Relaxed structures from a DFT study of Zn on Ge's site at the 30° Shockley partial in Ge (Fd-3m)

They can include metastable forms and reference structures, such as a clean host or a free molecule. Learned potentials proposed many of the starting structures, and made any amorphous part.

The defect in the perfect supercell (Ge575Zn, charge -2), relaxed in r2SCAN:
576
Lattice="20.8635 -19.6703 0 20.8635 19.6703 0 0 0 16.0607" pbc="T T T"
Ge 20.862 -17.214 0
Ge 23.179 -16.393 0
Ge 16.227 -13.935 0
Ge 23.183 -13.934 0.001
Ge 18.545 -13.114 0
Ge 25.499 -13.112 0
Ge 11.59 -10.656 0
Ge 18.547 -10.655 0
Ge 25.505 -10.653 0.001
Ge 13.908 -9.835 0
Ge 20.865 -9.836 0
Ge 13.909 -7.377 0
Ge 20.865 -7.377 0
Ge 27.816 -7.37 0.012
Ge 9.272 -6.556 0
Ge 16.227 -6.557 0
Ge 23.183 -6.558 0
Ge 9.272 -4.097 0
Ge 16.228 -4.098 0
Ge 23.187 -4.099 0
Ge 4.632 -3.278 0
Ge 11.59 -3.276 0
Ge 18.547 -3.279 0
Ge 4.635 -0.82 0
Ge 11.591 -0.817 0
Ge 18.547 -0.821 0
Ge 25.505 -0.824 0
Ge 32.447 -0.82 0.011
Ge 6.953 0.002 0
Ge 13.909 0.004 0
Ge 20.865 0 0
Ge 6.956 2.461 0
Ge 13.909 2.462 -0.001
Ge 20.863 2.459 0
Ge 27.82 2.454 0
Ge 34.772 2.453 0.001
Ge 9.273 3.285 0
Ge 16.228 3.283 -0.001
Ge 23.182 3.278 0
Ge 30.137 3.279 0
Ge 37.089 3.278 -0.001
Ge 23.18 5.738 0
Ge 30.135 5.737 0
Ge 11.593 6.577 -0.002
Ge 18.541 6.563 0
Ge 25.498 6.557 0
Ge 32.454 6.556 0
Ge 25.497 9.016 0
Ge 20.856 9.837 0
Ge 27.816 9.837 0
Ge 13.921 9.872 0.02
Ge 27.817 12.295 -0.001
Ge 16.196 13.089 0.02
Ge 23.177 13.113 -0.001
Ge 23.177 15.572 -0.001
Ge 20.857 19.667 0
Ge 19.701 -16.395 2.007
Ge 19.704 -13.936 2.008
Ge 26.663 -13.93 2.007
Ge 15.067 -13.114 2.008
Ge 22.021 -13.114 2.008
Ge 15.068 -10.655 2.008
Ge 22.024 -10.656 2.008
Ge 28.986 -10.646 2.003
Ge 10.431 -9.835 2.007
Ge 17.386 -9.835 2.008
Ge 24.341 -9.835 2.007
Ge 10.432 -7.376 2.007
Ge 17.386 -7.377 2.008
Ge 24.334 -7.376 2.013
Ge 31.308 -7.362 1.986
Ge 12.749 -6.556 2.007
Ge 19.704 -6.559 2.007
Ge 26.649 -6.56 2.01
Ge 33.648 -6.581 1.984
Ge 5.794 -4.097 2.007
Ge 12.75 -4.097 2.007
Ge 19.707 -4.1 2.007
Ge 26.667 -4.1 2.008
Ge 33.603 -4.116 1.986
Ge 8.112 -3.277 2.007
Ge 15.068 -3.277 2.007
Ge 22.026 -3.28 2.007
Ge 28.989 -3.287 1.995
Ge 35.922 -3.292 1.996
Ge 1.158 -0.821 2.007
Ge 8.114 -0.818 2.007
Ge 15.069 -0.818 2.007
Ge 22.025 -0.821 2.007
Ge 28.981 -0.826 2.008
Ge 35.926 -0.831 2.003
Ge 3.475 0.001 2.008
Ge 10.431 0.003 2.008
Ge 17.388 0 2.007
Ge 24.344 -0.002 2.006
Ge 31.294 0.01 2.01
Ge 38.243 -0.006 2.005
Ge 3.478 2.459 2.007
Ge 10.433 2.461 2.007
Ge 17.386 2.459 2.007
Ge 24.342 2.457 2.007
Ge 31.291 2.465 2.013
Ge 38.247 2.453 2.007
Ge 5.796 3.282 2.007
Ge 12.75 3.284 2.007
Ge 19.704 3.28 2.007
Ge 26.66 3.277 2.007
Ge 33.612 3.277 2.007
Ge 12.751 5.743 2.004
Ge 19.701 5.739 2.006
Ge 26.658 5.736 2.007
Ge 33.612 5.735 2.008
Ge 8.117 6.565 2.005
Ge 15.074 6.551 2.016
Ge 22.02 6.558 2.007
Ge 28.976 6.558 2.007
Ge 15.065 9.004 2.004
Ge 22.019 9.018 2.006
Ge 28.976 9.016 2.007
Ge 10.441 9.848 1.996
Ge 17.38 9.839 2.01
Ge 24.338 9.836 2.007
Ge 17.395 12.3 2.003
Ge 24.339 12.295 2.006
Ge 19.71 13.11 2.016
Ge 26.657 13.115 2.007
Ge 19.699 15.57 2.003
Ge 22.016 16.39 2.007
Ge 20.862 -17.214 4.015
Ge 23.18 -16.392 4.015
Ge 16.226 -13.937 4.015
Ge 23.184 -13.933 4.015
Ge 18.543 -13.116 4.015
Ge 25.502 -13.111 4.015
Ge 11.59 -10.655 4.015
Ge 18.545 -10.657 4.016
Ge 25.505 -10.652 4.015
Ge 13.908 -9.835 4.015
Ge 20.863 -9.836 4.016
Ge 27.824 -9.832 4.012
Ge 13.908 -7.376 4.015
Ge 20.86 -7.377 4.018
Ge 27.824 -7.372 4.013
Ge 9.273 -6.555 4.014
Ge 16.225 -6.557 4.014
Ge 23.176 -6.558 4.019
Ge 30.148 -6.562 4.003
Ge 9.273 -4.097 4.015
Ge 16.228 -4.098 4.015
Ge 23.185 -4.099 4.016
Ge 30.141 -4.102 4.011
Ge 37.082 -4.103 4.009
Ge 4.634 -3.277 4.015
Ge 11.591 -3.277 4.015
Ge 18.547 -3.28 4.014
Ge 25.505 -3.281 4.014
Ge 32.463 -3.288 4.002
Ge 4.636 -0.818 4.015
Ge 11.592 -0.818 4.015
Ge 18.547 -0.823 4.013
Ge 25.502 -0.822 4.016
Ge 32.451 -0.827 4.012
Ge 39.404 -0.825 4.013
Ge 6.954 0.003 4.015
Ge 13.91 0.002 4.015
Ge 20.865 -0.001 4.014
Ge 27.821 -0.004 4.014
Ge 34.77 -0.007 4.012
Ge 6.957 2.462 4.015
Ge 13.91 2.461 4.015
Ge 20.864 2.458 4.014
Ge 27.818 2.456 4.016
Ge 34.77 2.452 4.015
Ge 9.274 3.284 4.015
Ge 16.231 3.273 4.019
Ge 23.182 3.278 4.014
Ge 30.134 3.284 4.019
Ge 37.087 3.274 4.015
Ge 9.277 5.744 4.013
Ge 16.229 5.729 4.019
Ge 23.181 5.737 4.014
Ge 30.133 5.741 4.018
Ge 11.595 6.566 4.013
Ge 18.545 6.558 4.017
Ge 25.499 6.557 4.015
Ge 32.453 6.557 4.015
Ge 11.593 9.025 4.009
Ge 18.542 9.018 4.013
Ge 25.499 9.016 4.014
Ge 13.915 9.84 4.011
Ge 20.862 9.835 4.017
Ge 27.816 9.838 4.014
Ge 13.898 12.301 4.014
Ge 20.871 12.295 4.019
Ge 27.819 12.296 4.013
Ge 16.224 13.106 4.011
Ge 23.187 13.113 4.019
Ge 23.18 15.572 4.015
Ge 18.538 16.386 4.013
Ge 20.859 19.667 4.015
Ge 19.701 -16.395 6.023
Ge 19.704 -13.935 6.023
Ge 26.663 -13.929 6.023
Ge 15.066 -13.116 6.023
Ge 22.022 -13.114 6.023
Ge 15.067 -10.657 6.023
Ge 22.025 -10.655 6.023
Ge 28.983 -10.648 6.023
Ge 10.43 -9.834 6.023
Ge 17.384 -9.836 6.023
Ge 24.343 -9.834 6.023
Ge 10.431 -7.375 6.023
Ge 17.382 -7.377 6.023
Ge 24.344 -7.375 6.023
Ge 31.297 -7.37 6.023
Ge 12.749 -6.556 6.023
Ge 19.698 -6.558 6.023
Ge 26.665 -6.559 6.023
Ge 33.621 -6.562 6.023
Ge 5.795 -4.096 6.023
Ge 12.75 -4.098 6.023
Ge 19.705 -4.099 6.023
Ge 26.664 -4.099 6.023
Ge 33.607 -4.102 6.023
Ge 8.113 -3.276 6.023
Ge 15.068 -3.278 6.023
Ge 22.024 -3.279 6.023
Ge 28.985 -3.284 6.023
Ge 35.929 -3.288 6.023
Ge 1.157 -0.821 6.023
Ge 8.115 -0.817 6.023
Ge 15.069 -0.82 6.023
Ge 22.023 -0.82 6.023
Ge 28.979 -0.825 6.023
Ge 35.926 -0.828 6.023
Ge 3.475 0.001 6.023
Ge 10.432 0.004 6.023
Ge 17.39 -0.006 6.023
Ge 24.342 -0.001 6.023
Ge 31.298 -0.005 6.022
Ge 38.245 -0.006 6.023
Ge 17.39 2.449 6.023
Ge 3.478 2.459 6.023
Ge 10.434 2.463 6.023
Ge 24.34 2.458 6.023
Ge 31.293 2.455 6.022
Ge 38.247 2.453 6.023
Ge 5.796 3.282 6.023
Ge 12.752 3.284 6.023
Ge 19.706 3.277 6.023
Ge 26.659 3.278 6.023
Ge 33.612 3.275 6.023
Ge 12.751 5.743 6.023
Ge 19.705 5.736 6.023
Ge 26.657 5.737 6.023
Ge 33.611 5.734 6.023
Ge 8.117 6.563 6.023
Ge 15.071 6.559 6.023
Ge 22.023 6.556 6.023
Ge 28.973 6.564 6.023
Ge 15.063 9.018 6.023
Ge 22.023 9.015 6.023
Ge 28.974 9.021 6.023
Ge 10.44 9.84 6.023
Ge 17.384 9.837 6.023
Ge 24.341 9.836 6.023
Ge 17.382 12.297 6.022
Ge 24.349 12.295 6.023
Ge 19.703 13.111 6.023
Ge 26.664 13.115 6.023
Ge 19.699 15.57 6.023
Ge 22.018 16.39 6.023
Ge 20.862 -17.214 8.03
Ge 23.18 -16.392 8.03
Ge 16.226 -13.937 8.03
Ge 23.184 -13.933 8.03
Ge 18.543 -13.115 8.03
Ge 25.502 -13.111 8.031
Ge 11.59 -10.655 8.03
Ge 18.545 -10.657 8.03
Ge 25.505 -10.652 8.031
Ge 13.908 -9.835 8.03
Ge 20.863 -9.836 8.03
Ge 27.824 -9.832 8.034
Ge 13.908 -7.376 8.031
Ge 20.86 -7.377 8.027
Ge 27.824 -7.372 8.033
Ge 9.273 -6.555 8.031
Ge 16.225 -6.557 8.031
Ge 23.176 -6.558 8.027
Ge 30.148 -6.562 8.043
Ge 9.273 -4.097 8.031
Ge 16.228 -4.098 8.031
Ge 23.185 -4.099 8.03
Ge 30.141 -4.102 8.034
Ge 37.082 -4.103 8.037
Ge 4.634 -3.277 8.03
Ge 11.591 -3.277 8.03
Ge 18.547 -3.28 8.031
Ge 25.505 -3.281 8.031
Ge 32.463 -3.288 8.043
Ge 4.636 -0.818 8.03
Ge 11.592 -0.818 8.03
Ge 18.547 -0.823 8.032
Ge 25.502 -0.822 8.03
Ge 32.451 -0.827 8.033
Ge 39.404 -0.825 8.032
Ge 6.954 0.003 8.03
Ge 13.91 0.002 8.03
Ge 20.865 -0.001 8.031
Ge 27.821 -0.004 8.031
Ge 34.77 -0.007 8.033
Ge 6.957 2.462 8.031
Ge 13.91 2.461 8.031
Ge 20.864 2.458 8.031
Ge 27.818 2.456 8.03
Ge 34.77 2.452 8.031
Ge 9.274 3.284 8.031
Ge 16.231 3.273 8.027
Ge 23.182 3.278 8.031
Ge 30.134 3.284 8.027
Ge 37.087 3.274 8.031
Ge 9.277 5.744 8.032
Ge 16.229 5.729 8.027
Ge 23.181 5.737 8.032
Ge 30.133 5.741 8.027
Ge 11.595 6.566 8.032
Ge 18.545 6.558 8.029
Ge 25.499 6.557 8.031
Ge 32.453 6.557 8.03
Ge 11.593 9.025 8.037
Ge 18.542 9.017 8.032
Ge 25.499 9.016 8.031
Ge 13.915 9.84 8.034
Ge 20.862 9.835 8.029
Ge 27.816 9.838 8.031
Ge 13.899 12.301 8.032
Ge 20.871 12.295 8.027
Ge 27.819 12.296 8.032
Ge 16.225 13.107 8.034
Ge 23.187 13.113 8.027
Ge 23.18 15.572 8.031
Ge 18.538 16.385 8.032
Ge 20.859 19.667 8.031
Ge 19.701 -16.395 10.038
Ge 19.704 -13.936 10.037
Ge 26.663 -13.93 10.039
Ge 15.067 -13.114 10.038
Ge 22.021 -13.114 10.038
Ge 15.068 -10.655 10.037
Ge 22.024 -10.655 10.037
Ge 28.986 -10.646 10.043
Ge 10.431 -9.835 10.038
Ge 17.386 -9.835 10.038
Ge 24.341 -9.835 10.038
Ge 10.432 -7.376 10.039
Ge 17.386 -7.377 10.038
Ge 24.334 -7.376 10.032
Ge 12.749 -6.556 10.039
Ge 19.704 -6.558 10.038
Ge 26.649 -6.56 10.035
Ge 5.794 -4.097 10.039
Ge 12.75 -4.097 10.038
Ge 19.707 -4.1 10.038
Ge 26.667 -4.1 10.038
Ge 8.112 -3.277 10.038
Ge 15.068 -3.277 10.038
Ge 22.026 -3.28 10.038
Ge 28.989 -3.287 10.05
Ge 35.923 -3.292 10.05
Ge 1.158 -0.821 10.038
Ge 8.114 -0.818 10.038
Ge 15.069 -0.818 10.039
Ge 22.025 -0.821 10.038
Ge 28.981 -0.826 10.037
Ge 35.926 -0.831 10.043
Ge 3.475 0.001 10.038
Ge 10.431 0.003 10.038
Ge 17.388 0 10.039
Ge 24.344 -0.002 10.039
Ge 31.294 0.01 10.035
Ge 38.243 -0.006 10.04
Ge 3.478 2.459 10.038
Ge 10.433 2.461 10.039
Ge 17.386 2.459 10.039
Ge 24.342 2.457 10.038
Ge 31.291 2.465 10.032
Ge 38.247 2.453 10.039
Ge 5.796 3.282 10.038
Ge 12.75 3.285 10.038
Ge 19.704 3.28 10.038
Ge 26.66 3.277 10.039
Ge 33.612 3.277 10.038
Ge 12.751 5.743 10.042
Ge 19.701 5.739 10.04
Ge 26.658 5.736 10.038
Ge 33.612 5.735 10.037
Ge 8.117 6.565 10.04
Ge 15.074 6.552 10.03
Ge 22.02 6.558 10.038
Ge 28.976 6.558 10.038
Ge 15.065 9.004 10.042
Ge 22.018 9.018 10.039
Ge 28.975 9.016 10.038
Ge 10.441 9.847 10.05
Ge 17.381 9.839 10.036
Ge 24.337 9.836 10.038
Ge 17.396 12.3 10.042
Ge 24.339 12.295 10.039
Ge 19.71 13.11 10.03
Ge 26.657 13.115 10.039
Ge 19.699 15.57 10.042
Ge 22.017 16.39 10.038
Ge 31.308 -7.362 10.059
Ge 33.648 -6.581 10.061
Ge 33.603 -4.116 10.059
Ge 20.862 -17.214 12.046
Ge 23.179 -16.393 12.045
Ge 16.227 -13.935 12.045
Ge 23.183 -13.934 12.045
Ge 18.545 -13.114 12.046
Ge 25.5 -13.112 12.046
Ge 11.59 -10.656 12.046
Ge 18.547 -10.655 12.045
Ge 25.505 -10.653 12.045
Ge 13.908 -9.835 12.046
Ge 20.865 -9.835 12.046
Ge 13.909 -7.377 12.046
Ge 20.865 -7.377 12.046
Ge 27.817 -7.37 12.034
Ge 9.272 -6.556 12.046
Ge 16.227 -6.557 12.046
Ge 23.183 -6.558 12.046
Ge 9.272 -4.097 12.046
Ge 16.228 -4.098 12.046
Ge 23.187 -4.099 12.045
Ge 30.16 -4.115 12.048
Ge 4.632 -3.278 12.046
Ge 11.59 -3.276 12.046
Ge 18.547 -3.279 12.046
Ge 25.507 -3.283 12.047
Ge 4.635 -0.82 12.046
Ge 11.591 -0.817 12.046
Ge 18.547 -0.821 12.046
Ge 25.505 -0.824 12.046
Ge 32.447 -0.821 12.034
Ge 39.405 -0.827 12.048
Ge 6.953 0.002 12.045
Ge 13.909 0.004 12.046
Ge 20.865 0 12.046
Ge 27.825 -0.005 12.047
Ge 6.956 2.46 12.046
Ge 13.909 2.463 12.046
Ge 20.863 2.459 12.046
Ge 27.82 2.454 12.045
Ge 34.772 2.453 12.044
Ge 9.273 3.284 12.045
Ge 16.228 3.283 12.047
Ge 23.182 3.278 12.046
Ge 30.137 3.279 12.046
Ge 37.089 3.277 12.046
Ge 9.278 5.743 12.048
Ge 16.222 5.741 12.048
Ge 23.18 5.738 12.046
Ge 30.135 5.737 12.046
Ge 11.593 6.577 12.047
Ge 18.541 6.563 12.046
Ge 25.498 6.557 12.046
Ge 32.453 6.556 12.046
Ge 18.535 9.022 12.049
Ge 25.497 9.016 12.046
Ge 20.855 9.837 12.046
Ge 27.816 9.837 12.046
Ge 13.921 9.872 12.026
Ge 20.857 12.297 12.048
Ge 27.817 12.296 12.046
Ge 16.196 13.089 12.025
Ge 23.176 13.113 12.046
Ge 23.177 15.572 12.046
Ge 18.526 16.383 12.047
Ge 20.858 19.667 12.045
Ge 27.821 -9.83 12.05
Ge 30.135 -6.58 12.082
Ge 37.074 -4.116 12.063
Ge 32.476 -3.269 12.081
Ge 34.768 -0.004 12.05
Ge 11.602 9.036 12.063
Ge 13.874 12.318 12.112
Ge 19.707 -16.386 14.053
Ge 19.709 -13.93 14.053
Ge 26.655 -13.941 14.053
Ge 15.067 -13.115 14.053
Ge 22.025 -13.11 14.053
Ge 15.068 -10.656 14.053
Ge 22.028 -10.653 14.053
Ge 28.982 -10.665 14.053
Ge 10.431 -9.835 14.053
Ge 17.386 -9.836 14.053
Ge 24.345 -9.833 14.053
Ge 31.273 -9.798 14.053
Ge 10.431 -7.376 14.053
Ge 17.387 -7.377 14.053
Ge 24.346 -7.374 14.053
Ge 31.365 -7.351 14.053
Ge 12.749 -6.556 14.053
Ge 19.705 -6.558 14.053
Ge 26.665 -6.562 14.053
Zn 33.612 -6.556 14.054
Ge 33.612 -4.173 14.053
Ge 5.793 -4.097 14.053
Ge 12.75 -4.097 14.053
Ge 19.707 -4.099 14.053
Ge 26.672 -4.102 14.053
Ge 8.112 -3.276 14.053
Ge 15.068 -3.277 14.053
Ge 22.026 -3.28 14.053
Ge 28.994 -3.29 14.053
Ge 35.888 -3.27 14.053
Ge 1.154 -0.825 14.053
Ge 8.114 -0.818 14.053
Ge 15.069 -0.818 14.053
Ge 22.026 -0.821 14.053
Ge 28.985 -0.83 14.053
Ge 35.943 -0.821 14.053
Ge 3.471 -0.004 14.053
Ge 10.431 0.004 14.053
Ge 17.388 0 14.053
Ge 24.345 -0.003 14.053
Ge 31.302 -0.003 14.053
Ge 38.25 0.01 14.053
Ge 3.474 2.454 14.053
Ge 10.433 2.463 14.053
Ge 17.386 2.459 14.053
Ge 24.342 2.457 14.053
Ge 31.294 2.454 14.053
Ge 38.255 2.464 14.053
Ge 5.789 3.274 14.053
Ge 12.75 3.288 14.053
Ge 19.704 3.281 14.053
Ge 26.661 3.277 14.053
Ge 33.613 3.275 14.053
Ge 12.75 5.746 14.053
Ge 19.7 5.74 14.053
Ge 26.658 5.736 14.053
Ge 33.613 5.733 14.053
Ge 8.104 6.553 14.053
Ge 15.066 6.576 14.054
Ge 22.019 6.559 14.053
Ge 28.976 6.558 14.053
Ge 15.046 9.034 14.053
Ge 22.017 9.018 14.053
Ge 28.975 9.017 14.053
Ge 17.37 9.846 14.053
Ge 24.337 9.836 14.053
Ge 17.36 12.307 14.053
Ge 24.339 12.295 14.053
Ge 19.685 13.108 14.053
Ge 26.657 13.115 14.053
Ge 19.694 15.568 14.053
Ge 22.012 16.387 14.053
Ge 30.134 -6.581 16.025
Ge 37.073 -4.116 16.043
Ge 32.476 -3.269 16.024
Ge 11.601 9.036 16.043
Ge 13.874 12.318 15.995
Ge 27.82 -9.831 16.056
Ge 30.16 -4.115 16.058
Ge 25.507 -3.283 16.059
Ge 39.404 -0.827 16.058
Ge 27.825 -0.005 16.059
Ge 34.768 -0.004 16.056
Ge 9.278 5.743 16.058
Ge 16.223 5.741 16.059
Ge 18.535 9.022 16.058
Ge 20.857 12.297 16.059
Ge 18.526 16.382 16.059
